Relaxed structures from a DFT study of the Ta vacancy at the stacking fault on (0001) in TaSi2 (P6222)

They can include metastable forms and reference structures, such as a clean host or a free molecule. Learned potentials proposed many of the starting structures, and made any amorphous part.

A guest at one site (Si96Ta47), relaxed in r2SCAN:
143
Lattice="9.5525 0 0 -4.7762 8.2727 0 -1.1941 2.0682 26.3505" pbc="T T T"
Si 1.134 0.655 1.04
Si 5.91 0.655 1.039
Ta -1.194 2.068 1.04
Ta 3.582 2.069 1.039
Si 1.253 3.481 1.039
Si 6.029 3.481 1.039
Si -1.255 4.791 1.039
Si 3.522 4.792 1.039
Ta -3.583 6.205 1.039
Ta 1.194 6.205 1.04
Si -1.135 7.618 1.039
Si 3.642 7.617 1.039
Si 0 1.311 3.229
Si 4.775 1.311 3.228
Si 2.389 2.825 3.229
Si 7.165 2.826 3.228
Ta -0.001 4.137 3.226
Ta 4.776 4.136 3.227
Si -2.389 5.447 3.228
Si 2.387 5.447 3.23
Si 0 6.962 3.228
Si 4.776 6.961 3.229
Ta -2.389 8.271 3.227
Ta 2.388 8.274 3.227
Si 3.641 0.655 5.416
Si 8.416 0.655 5.417
Ta 1.194 2.07 5.415
Ta 5.97 2.068 5.414
Si -1.252 3.482 5.417
Si 3.522 3.485 5.418
Si 1.253 4.788 5.418
Si 6.028 4.791 5.417
Ta -1.195 6.204 5.413
Ta 3.581 6.203 5.415
Si -3.642 7.619 5.417
Si 1.134 7.618 5.417
Si 1.134 0.661 7.607
Si 5.906 0.661 7.608
Ta 3.581 2.069 7.603
Ta 8.355 2.068 7.603
Si 1.255 3.474 7.62
Si 6.027 3.479 7.61
Si -1.253 4.793 7.61
Si 3.52 4.799 7.62
Ta -3.581 6.204 7.603
Ta 1.194 6.205 7.604
Si -1.133 7.611 7.608
Si 3.64 7.612 7.607
Si 0.003 1.286 9.788
Si 4.771 1.299 9.789
Si 2.398 2.847 9.803
Si 7.166 2.842 9.79
Ta 0.001 4.15 9.811
Ta 4.775 4.125 9.811
Si -2.391 5.43 9.788
Si 2.377 5.426 9.802
Si 0.002 6.975 9.79
Si 4.774 6.987 9.79
Ta -2.385 8.272 9.801
Ta 2.383 8.274 9.8
Ta 1.175 2.059 11.93
Ta 5.958 2.087 11.939
Ta -1.182 6.183 11.939
Ta 3.601 6.21 11.93
Si -1.196 3.345 11.991
Si 5.974 4.927 11.991
Si -3.573 7.482 12.002
Si 1.189 7.453 11.993
Si -1.188 9.091 11.994
Si 3.574 9.062 12.002
Si 3.496 3.465 12.106
Si 1.281 4.806 12.105
Si 7.165 1.343 14.221
Si 2.394 1.391 14.22
Si 0.021 2.791 14.217
Si 4.737 2.762 14.223
Ta -2.387 4.135 14.2
Si 0.042 5.507 14.221
Si 4.759 5.479 14.216
Si -2.388 6.929 14.221
Si 2.383 6.882 14.221
Ta -4.776 8.271 14.201
Ta 0.001 8.271 14.202
Si 3.486 3.478 16.318
Si 1.292 4.795 16.32
Si -1.211 3.373 16.44
Si 5.989 4.9 16.439
Si -3.589 7.503 16.426
Si 1.17 7.498 16.44
Si -1.169 9.048 16.44
Si 3.591 9.043 16.425
Ta 1.185 2.065 16.495
Ta 5.962 2.081 16.488
Ta -1.183 6.192 16.488
Ta 3.593 6.208 16.495
Si 2.47 2.745 18.621
Si 7.228 2.727 18.637
Ta -0.001 4.144 18.626
Ta 4.779 4.129 18.626
Si -2.45 5.547 18.637
Si 2.307 5.528 18.62
Si 0.075 6.856 18.635
Si 4.839 6.861 18.638
Ta -2.387 8.274 18.633
Ta 2.388 8.272 18.633
Si -4.838 9.685 18.638
Si -0.074 9.69 18.635
Si -0.053 2.726 20.816
Si 4.72 2.724 20.82
Ta -2.389 4.136 20.826
Ta 2.388 4.137 20.838
Si 0.057 5.55 20.82
Si 4.828 5.546 20.816
Si 2.334 6.848 20.813
Si -2.442 6.857 20.822
Ta -4.776 8.273 20.824
Ta 0 8.273 20.823
Si -2.333 9.697 20.813
Si 2.442 9.688 20.822
Ta 1.193 2.069 23.014
Ta 5.97 2.068 23.017
Si -1.192 3.378 23.011
Si 3.583 3.376 23.014
Si 1.192 4.897 23.015
Si 5.969 4.896 23.011
Ta -1.194 6.206 23.017
Ta 3.582 6.204 23.015
Si -3.581 7.514 23.011
Si 1.197 7.515 23.01
Si -1.196 9.031 23.01
Si 3.581 9.031 23.012
Si 2.446 2.725 25.201
Si 7.223 2.725 25.202
Ta -0.001 4.137 25.203
Ta 4.776 4.137 25.202
Si -2.447 5.549 25.202
Si 2.329 5.549 25.201
Si 0.059 6.863 25.201
Si 4.834 6.861 25.201
Ta -2.388 8.273 25.202
Ta 2.388 8.274 25.202
Si -4.835 9.686 25.201
Si -0.06 9.685 25.201

A guest at one site (Si96Ta47), relaxed in r2SCAN:
143
Lattice="9.5525 0 0 -4.7762 8.2727 0 -1.1941 2.0682 26.3505" pbc="T T T"
Si 1.136 0.656 1.042
Si 5.911 0.656 1.041
Ta -1.194 2.068 1.041
Ta 3.583 2.069 1.041
Si 1.252 3.48 1.042
Si 6.029 3.481 1.041
Si -1.253 4.792 1.043
Si 3.522 4.793 1.041
Ta -3.582 6.205 1.042
Ta 1.194 6.205 1.042
Si -1.136 7.618 1.042
Si 3.642 7.616 1.041
Si -0.001 1.309 3.23
Si 4.775 1.31 3.232
Si 2.39 2.826 3.23
Si 7.165 2.828 3.232
Ta -0.001 4.136 3.233
Ta 4.776 4.137 3.229
Si -2.391 5.447 3.233
Si 2.386 5.448 3.235
Si 0.002 6.964 3.233
Si 4.778 6.961 3.235
Ta -2.387 8.274 3.233
Ta 2.388 8.272 3.229
Si 3.638 0.66 5.427
Si 8.416 0.657 5.421
Ta 1.193 2.069 5.409
Ta 5.97 2.069 5.417
Si -1.251 3.477 5.427
Si 3.523 3.48 5.421
Si 1.25 4.785 5.427
Si 6.025 4.791 5.421
Ta -1.194 6.204 5.42
Ta 3.582 6.205 5.425
Si -3.638 7.625 5.427
Si 1.139 7.619 5.421
Si 1.122 0.669 7.623
Si 5.918 0.654 7.609
Ta 3.58 2.076 7.621
Ta 8.36 2.061 7.621
Si 1.267 3.466 7.624
Si 6.02 3.482 7.609
Si -1.259 4.789 7.609
Si 3.509 4.784 7.618
Ta -3.583 6.208 7.613
Ta 1.194 6.202 7.613
Si -1.132 7.621 7.609
Si 3.655 7.626 7.618
Si 4.787 1.286 9.781
Si 7.151 2.852 9.782
Ta 4.754 4.119 9.812
Ta -0.017 4.151 9.785
Si -2.399 5.426 9.798
Si 2.386 5.413 9.799
Si 0.008 6.982 9.799
Si 4.778 6.996 9.8
Ta -2.372 8.259 9.785
Ta 2.41 8.29 9.811
Si 0.092 1.426 9.889
Si 2.296 2.708 9.892
Ta 5.969 2.068 11.94
Ta -1.196 6.204 11.949
Ta 3.581 6.204 11.932
Si -1.193 3.336 11.974
Si 3.538 3.309 12.004
Si 1.193 4.916 11.994
Si 5.978 4.927 11.986
Si -3.582 7.491 11.994
Si 1.187 7.482 11.986
Si -1.197 9.075 11.975
Si 3.627 9.098 12.005
Si 2.37 1.384 14.137
Si 0.018 2.751 14.14
Si 7.148 1.351 14.235
Si 4.793 2.783 14.236
Ta -2.374 4.133 14.188
Ta 2.415 4.163 14.212
Si 0.006 5.495 14.214
Si 4.794 5.487 14.206
Si -2.393 6.913 14.215
Si 2.371 6.92 14.207
Ta 4.749 8.245 14.212
Ta -0.013 8.274 14.189
Si -1.196 3.362 16.4
Si 3.561 3.372 16.43
Si 1.214 4.904 16.427
Si 6 4.893 16.434
Si -3.601 7.505 16.427
Si 1.165 7.516 16.434
Si -1.19 9.048 16.399
Si 3.604 9.036 16.429
Ta 1.195 2.067 16.453
Ta 5.972 2.068 16.503
Ta -1.193 6.205 16.485
Ta 3.583 6.205 16.475
Si 2.453 2.729 18.624
Si 7.243 2.731 18.634
Ta 0.002 4.136 18.622
Ta 4.78 4.133 18.63
Si -2.455 5.543 18.632
Si 2.321 5.545 18.63
Si 0.068 6.864 18.633
Si 4.845 6.863 18.63
Ta -2.389 8.272 18.622
Ta 2.385 8.275 18.631
Si -4.84 9.68 18.625
Si -0.076 9.678 18.634
Si -0.052 2.721 20.816
Si 4.72 2.721 20.817
Ta -2.388 4.136 20.825
Ta 2.388 4.136 20.822
Si 0.056 5.548 20.816
Si 4.832 5.552 20.819
Si -2.444 6.859 20.816
Si 2.333 6.856 20.819
Ta -4.775 8.273 20.822
Ta 0 8.272 20.825
Si -2.335 9.688 20.816
Si 2.444 9.687 20.818
Ta 1.195 2.068 23.014
Ta 5.971 2.069 23.013
Si -1.192 3.379 23.012
Si 3.582 3.379 23.011
Si 1.193 4.894 23.012
Si 5.971 4.895 23.013
Ta -1.194 6.206 23.013
Ta 3.582 6.205 23.016
Si -3.582 7.516 23.012
Si 1.195 7.514 23.013
Si -1.195 9.031 23.012
Si 3.583 9.031 23.011
Si 2.446 2.724 25.202
Si 7.224 2.725 25.202
Ta -0.001 4.137 25.204
Ta 4.776 4.136 25.202
Si -2.446 5.549 25.202
Si 2.329 5.548 25.202
Si 0.058 6.86 25.202
Si 4.835 6.862 25.202
Ta -2.388 8.273 25.203
Ta 2.388 8.274 25.202
Si -4.834 9.686 25.202
Si -0.059 9.685 25.202

A guest at one site (Si96Ta47), relaxed in r2SCAN:
143
Lattice="9.5525 0 0 -4.7762 8.2727 0 -1.1941 2.0682 26.3505" pbc="T T T"
Si 1.133 0.657 1.041
Si 5.91 0.656 1.042
Ta -1.193 2.069 1.04
Ta 3.582 2.068 1.041
Si 1.254 3.479 1.044
Si 6.031 3.481 1.039
Si -1.255 4.794 1.044
Si 3.52 4.792 1.039
Ta -3.582 6.205 1.041
Ta 1.193 6.204 1.04
Si -1.133 7.616 1.041
Si 3.643 7.617 1.042
Si -0.005 1.307 3.229
Si 4.779 1.312 3.233
Si 2.396 2.825 3.234
Si 7.162 2.826 3.229
Ta 0 4.137 3.232
Ta 4.777 4.137 3.217
Si -2.395 5.448 3.234
Si 2.391 5.448 3.228
Si 0.005 6.966 3.229
Si 4.775 6.96 3.233
Ta -2.388 8.274 3.224
Ta 2.388 8.273 3.225
Si 3.64 0.657 5.41
Si 8.412 0.662 5.422
Ta 1.19 2.068 5.407
Ta 5.972 2.071 5.417
Si -1.269 3.481 5.419
Si 3.527 3.495 5.426
Si 1.269 4.792 5.419
Si 6.027 4.777 5.427
Ta -1.188 6.204 5.407
Ta 3.581 6.202 5.417
Si -3.639 7.615 5.41
Si 1.141 7.612 5.422
Si 1.127 0.668 7.617
Si 5.899 0.67 7.609
Ta 3.577 2.059 7.587
Ta 8.335 2.075 7.617
Si 1.247 3.467 7.596
Si -1.25 4.805 7.595
Ta -3.578 6.213 7.588
Ta 1.217 6.2 7.616
Si -1.128 7.605 7.617
Si 3.653 7.603 7.609
Si 5.885 3.5 7.694
Si 3.668 4.772 7.695
Si -0.001 1.286 9.786
Si 4.786 1.317 9.791
Si 2.425 2.87 9.764
Si 7.105 2.884 9.8
Ta -0.001 4.136 9.792
Si -2.428 5.4 9.763
Si 2.445 5.388 9.798
Si -0.002 6.984 9.788
Si 4.764 6.954 9.792
Ta -2.388 8.272 9.815
Ta 2.387 8.271 9.783
Ta 1.222 2.095 11.922
Si 3.671 3.478 11.905
Si 5.881 4.791 11.906
Ta -1.225 6.172 11.923
Ta 5.987 2.056 11.969
Si -1.2 3.34 11.994
Si 1.2 4.93 11.994
Ta 3.563 6.215 11.968
Si -3.597 7.454 11.98
Si 1.178 7.485 11.976
Si -1.18 9.09 11.98
Si 3.599 9.057 11.976
Si 2.401 1.362 14.205
Si 7.176 1.351 14.217
Si -0.002 2.777 14.212
Si 4.76 2.787 14.216
Ta -2.388 4.141 14.206
Ta 2.388 4.129 14.208
Si 0.003 5.494 14.211
Si 4.791 5.483 14.216
Si -2.401 6.907 14.206
Si 2.378 6.919 14.218
Ta -4.77 8.272 14.203
Ta -0.005 8.272 14.205
Si -1.215 3.372 16.433
Si 3.563 3.37 16.437
Si 1.216 4.901 16.433
Si 5.99 4.903 16.436
Si -3.603 7.505 16.438
Si 1.17 7.508 16.439
Si -1.174 9.041 16.438
Si 3.608 9.038 16.439
Ta 1.195 2.067 16.484
Ta 5.971 2.069 16.487
Ta -1.194 6.208 16.484
Ta 3.583 6.204 16.488
Si 2.456 2.728 18.638
Si 7.235 2.73 18.636
Ta 0 4.136 18.635
Ta 4.776 4.136 18.636
Si -2.455 5.546 18.638
Si 2.319 5.544 18.637
Si 0.068 6.864 18.638
Si 4.846 6.864 18.638
Ta -2.388 8.273 18.637
Ta 2.388 8.273 18.633
Si -4.843 9.682 18.638
Si -0.068 9.682 18.638
Si -0.056 2.721 20.823
Si 4.72 2.721 20.824
Ta -2.389 4.137 20.828
Ta 2.388 4.136 20.827
Si 0.056 5.552 20.823
Si 4.832 5.553 20.824
Si -2.445 6.856 20.823
Si 2.332 6.857 20.823
Ta -4.776 8.273 20.827
Ta 0 8.273 20.828
Si -2.332 9.69 20.823
Si 2.444 9.689 20.823
Ta 1.194 2.069 23.017
Ta 5.97 2.069 23.017
Si -1.193 3.38 23.015
Si 3.583 3.379 23.015
Si 1.195 4.894 23.015
Si 5.97 4.895 23.015
Ta -1.194 6.205 23.017
Ta 3.582 6.207 23.018
Si -3.582 7.515 23.015
Si 1.194 7.516 23.015
Si -1.195 9.031 23.015
Si 3.583 9.031 23.015
Si 2.447 2.725 25.204
Si 7.222 2.724 25.203
Ta -0.001 4.137 25.203
Ta 4.776 4.137 25.204
Si 2.33 5.55 25.204
Si -2.447 5.551 25.204
Si 0.058 6.86 25.204
Si 4.834 6.861 25.204
Ta -2.388 8.273 25.204
Ta 2.388 8.273 25.203
Si -4.834 9.686 25.204
Si -0.058 9.687 25.204

A guest at one site (Si96Ta47), relaxed in r2SCAN:
143
Lattice="9.5525 0 0 -4.7762 8.2727 0 -1.1941 2.0682 26.3505" pbc="T T T"
Si 1.161 0.671 1.039
Si 5.831 0.687 1.025
Ta -1.194 2.069 1.047
Si 1.333 3.451 1.025
Si 6.002 3.465 1.038
Si -1.251 4.793 1.038
Ta -3.582 6.205 1.033
Ta 1.194 6.205 1.039
Si 3.639 7.616 1.038
Si 3.51 4.705 1.051
Si -1.122 7.703 1.052
Si 4.685 1.432 3.133
Si 2.479 2.705 3.133
Si 0.011 1.31 3.219
Si 7.154 2.826 3.219
Ta 0.02 4.118 3.211
Ta 4.788 4.149 3.249
Si -2.375 5.446 3.214
Si 2.393 5.456 3.231
Si -0.004 6.952 3.231
Si 4.763 6.962 3.214
Ta -2.4 8.26 3.25
Ta 2.367 8.291 3.211
Si 3.652 0.665 5.4
Si 8.408 0.658 5.403
Ta 1.197 2.07 5.404
Ta 5.967 2.067 5.404
Si -1.245 3.479 5.403
Si 3.511 3.473 5.4
Si 1.26 4.779 5.404
Si 6.029 4.792 5.415
Ta -1.192 6.203 5.414
Ta 3.579 6.207 5.414
Si -3.642 7.618 5.415
Si 1.127 7.631 5.404
Si 1.133 0.663 7.593
Si 5.908 0.661 7.596
Ta -1.195 2.068 7.603
Ta 3.581 2.069 7.61
Si 1.254 3.476 7.597
Si 6.029 3.474 7.593
Si -1.255 4.789 7.596
Si 3.523 4.789 7.592
Ta -3.582 6.205 7.602
Ta 1.193 6.205 7.593
Si -1.137 7.621 7.592
Si 3.641 7.62 7.595
Si 0 1.285 9.78
Si 4.778 1.286 9.782
Si 2.384 2.851 9.783
Si 7.162 2.851 9.781
Ta 0 4.137 9.797
Ta 4.776 4.136 9.794
Si -2.386 5.423 9.78
Si 2.39 5.425 9.777
Si -0.003 6.983 9.778
Si 4.772 6.986 9.781
Ta -2.389 8.273 9.794
Ta 2.388 8.272 9.796
Ta 1.193 2.066 11.936
Ta 5.97 2.068 11.936
Ta -1.194 6.203 11.935
Ta 3.581 6.204 11.935
Si -1.204 3.342 11.987
Si 3.571 3.342 11.987
Si 1.207 4.929 11.987
Si 5.981 4.929 11.987
Si -3.593 7.479 11.987
Si 1.182 7.477 11.986
Si -1.183 9.065 11.987
Si 3.593 9.065 11.987
Si 2.392 1.35 14.224
Si 7.168 1.35 14.223
Si -0.002 2.784 14.223
Si 4.773 2.784 14.224
Ta -2.388 4.135 14.206
Ta 2.389 4.135 14.207
Si 0.004 5.486 14.222
Si 4.78 5.486 14.222
Si -2.391 6.92 14.223
Si 2.385 6.92 14.223
Ta -4.775 8.271 14.207
Ta 0 8.271 14.206
Si -1.218 3.37 16.445
Si 3.558 3.371 16.445
Si 1.22 4.902 16.444
Si 5.996 4.902 16.444
Si -3.606 7.507 16.444
Si 1.169 7.506 16.445
Si -1.167 9.04 16.445
Si 3.608 9.039 16.444
Ta 1.195 2.068 16.492
Ta 5.971 2.068 16.492
Ta -1.193 6.204 16.492
Ta 3.583 6.205 16.492
Si 2.458 2.725 18.643
Si 7.233 2.724 18.645
Ta 0 4.136 18.64
Ta 4.777 4.137 18.64
Si -2.456 5.549 18.645
Si 2.32 5.548 18.643
Si 0.068 6.862 18.647
Si 4.847 6.862 18.645
Ta -2.387 8.273 18.638
Ta 2.388 8.272 18.638
Si -4.845 9.684 18.645
Si -0.066 9.684 18.648
Si -0.052 2.72 20.832
Si 4.716 2.727 20.833
Ta -2.388 4.137 20.829
Ta 2.388 4.136 20.823
Si 0.061 5.546 20.833
Si 4.829 5.553 20.832
Si -2.449 6.861 20.829
Si 2.334 6.856 20.828
Ta -4.776 8.273 20.829
Ta 0 8.273 20.838
Si -2.333 9.69 20.829
Si 2.449 9.685 20.829
Ta 1.197 2.071 23.024
Ta 5.971 2.065 23.014
Si -1.194 3.378 23.013
Si 3.569 3.372 23.028
Si 1.208 4.901 23.028
Si 5.97 4.895 23.013
Ta -1.195 6.208 23.014
Ta 3.58 6.203 23.024
Si -3.58 7.524 23.026
Si 1.201 7.501 23.025
Si -1.201 9.045 23.025
Si 3.581 9.022 23.026
Si 7.217 2.713 25.216
Ta -0.017 4.133 25.178
Ta 4.793 4.141 25.178
Si -2.441 5.562 25.216
Si 0.047 6.862 25.198
Si 4.83 6.852 25.21
Ta 2.393 8.247 25.216
Ta -2.393 8.3 25.216
Si -4.83 9.695 25.21
Si -0.047 9.685 25.198
Si 2.387 2.864 25.296
Si 2.39 5.41 25.296

A guest at one site (Si96Ta47), relaxed in r2SCAN:
143
Lattice="9.5525 0 0 -4.7762 8.2727 0 -1.1941 2.0682 26.3505" pbc="T T T"
Si 5.971 0.796 0.947
Si 5.967 3.341 0.948
Si 1.142 0.643 1.026
Si 1.246 3.493 1.026
Si -1.241 4.792 1.043
Si 3.528 4.782 1.031
Ta 1.199 6.231 1.026
Ta 5.965 6.178 1.024
Si -1.148 7.616 1.043
Si 3.636 7.627 1.031
Ta -1.178 2.064 1.064
Ta 3.565 2.072 1.063
Si 0 1.31 3.228
Si 4.79 1.305 3.213
Si 2.389 2.827 3.228
Si 7.15 2.833 3.213
Ta 0.001 4.14 3.23
Ta 4.78 4.135 3.22
Si -2.396 5.433 3.216
Si 2.387 5.455 3.216
Si 0.007 6.977 3.216
Si 4.779 6.954 3.216
Ta -2.389 8.271 3.23
Ta 2.385 8.276 3.219
Si 3.645 0.662 5.406
Si 8.413 0.655 5.407
Ta 1.194 2.068 5.41
Ta 5.97 2.068 5.417
Si -1.257 3.476 5.406
Si 3.527 3.483 5.407
Si 1.258 4.796 5.409
Si 6.028 4.791 5.41
Ta -1.194 6.205 5.4
Ta 3.582 6.205 5.41
Si -3.646 7.614 5.409
Si 1.136 7.62 5.41
Si 1.134 0.657 7.597
Si 5.909 0.659 7.599
Ta -1.194 2.069 7.6
Ta 3.581 2.069 7.6
Si 1.253 3.48 7.597
Si 6.03 3.478 7.599
Si -1.253 4.795 7.594
Si 3.521 4.795 7.597
Ta -3.582 6.205 7.602
Ta 1.193 6.205 7.602
Si -1.136 7.615 7.594
Si 3.642 7.615 7.597
Si 0 1.288 9.782
Si 4.777 1.288 9.782
Si 7.163 2.85 9.782
Si 2.387 2.851 9.783
Ta 0 4.138 9.796
Ta 4.776 4.138 9.796
Si -2.386 5.423 9.781
Si 2.388 5.425 9.782
Si -0.003 6.987 9.782
Si 4.774 6.986 9.783
Ta -2.388 8.274 9.796
Ta 2.388 8.274 9.797
Ta 1.194 2.068 11.936
Ta 5.971 2.067 11.936
Ta -1.194 6.204 11.936
Ta 3.582 6.204 11.936
Si -1.206 3.342 11.988
Si 3.572 3.343 11.988
Si 1.206 4.93 11.989
Si 5.983 4.93 11.987
Si -3.592 7.479 11.988
Si 1.183 7.479 11.988
Si -1.182 9.066 11.988
Si 3.593 9.066 11.989
Si 2.393 1.35 14.224
Si 7.167 1.351 14.225
Si -0.002 2.785 14.224
Si 4.775 2.784 14.225
Ta -2.387 4.136 14.208
Ta 2.389 4.135 14.208
Si 0.003 5.487 14.224
Si 4.781 5.487 14.223
Si -2.391 6.922 14.225
Si 2.385 6.921 14.225
Ta -4.775 8.272 14.207
Ta 0 8.271 14.207
Si -1.219 3.368 16.447
Si 3.556 3.367 16.444
Si 1.219 4.904 16.445
Si 5.997 4.904 16.444
Si -3.608 7.508 16.45
Si 1.167 7.506 16.447
Si -1.167 9.037 16.45
Si 3.608 9.039 16.446
Ta 1.195 2.067 16.491
Ta 5.971 2.068 16.493
Ta -1.193 6.205 16.492
Ta 3.583 6.204 16.492
Si 2.457 2.727 18.645
Si 7.232 2.729 18.648
Ta -0.001 4.135 18.637
Ta 4.776 4.136 18.63
Si -2.457 5.544 18.644
Si 2.321 5.542 18.648
Si 0.067 6.857 18.646
Si 4.841 6.856 18.65
Ta -2.388 8.272 18.647
Ta 2.388 8.271 18.638
Si -4.843 9.688 18.646
Si -0.064 9.688 18.649
Si -0.048 2.722 20.835
Si 4.708 2.729 20.838
Ta 2.391 4.134 20.835
Ta 7.162 4.138 20.834
Si 0.048 5.549 20.835
Si 4.845 5.542 20.838
Si -2.453 6.844 20.835
Si 2.332 6.856 20.823
Ta -4.775 8.273 20.825
Ta -0.002 8.271 20.825
Si -2.323 9.7 20.835
Si 2.443 9.688 20.823
Ta 1.215 2.087 23.032
Ta 5.983 2.055 22.994
Si -1.204 3.378 23.022
Si 1.204 4.894 23.023
Ta -1.215 6.186 23.033
Ta 3.57 6.217 22.993
Si -3.587 7.526 23.012
Si 1.18 7.515 23.029
Si -1.189 9.019 23.012
Si 3.597 9.03 23.029
Si 3.673 3.5 23.106
Si 5.881 4.772 23.106
Si 7.196 2.74 25.203
Si 2.528 2.755 25.216
Ta 0 4.137 25.195
Si -2.528 5.518 25.216
Si 2.356 5.534 25.202
Si 4.848 6.774 25.19
Si 0.058 6.862 25.203
Ta -2.388 8.273 25.204
Ta 2.388 8.273 25.211
Si -4.834 9.685 25.203
Si -0.072 9.772 25.191
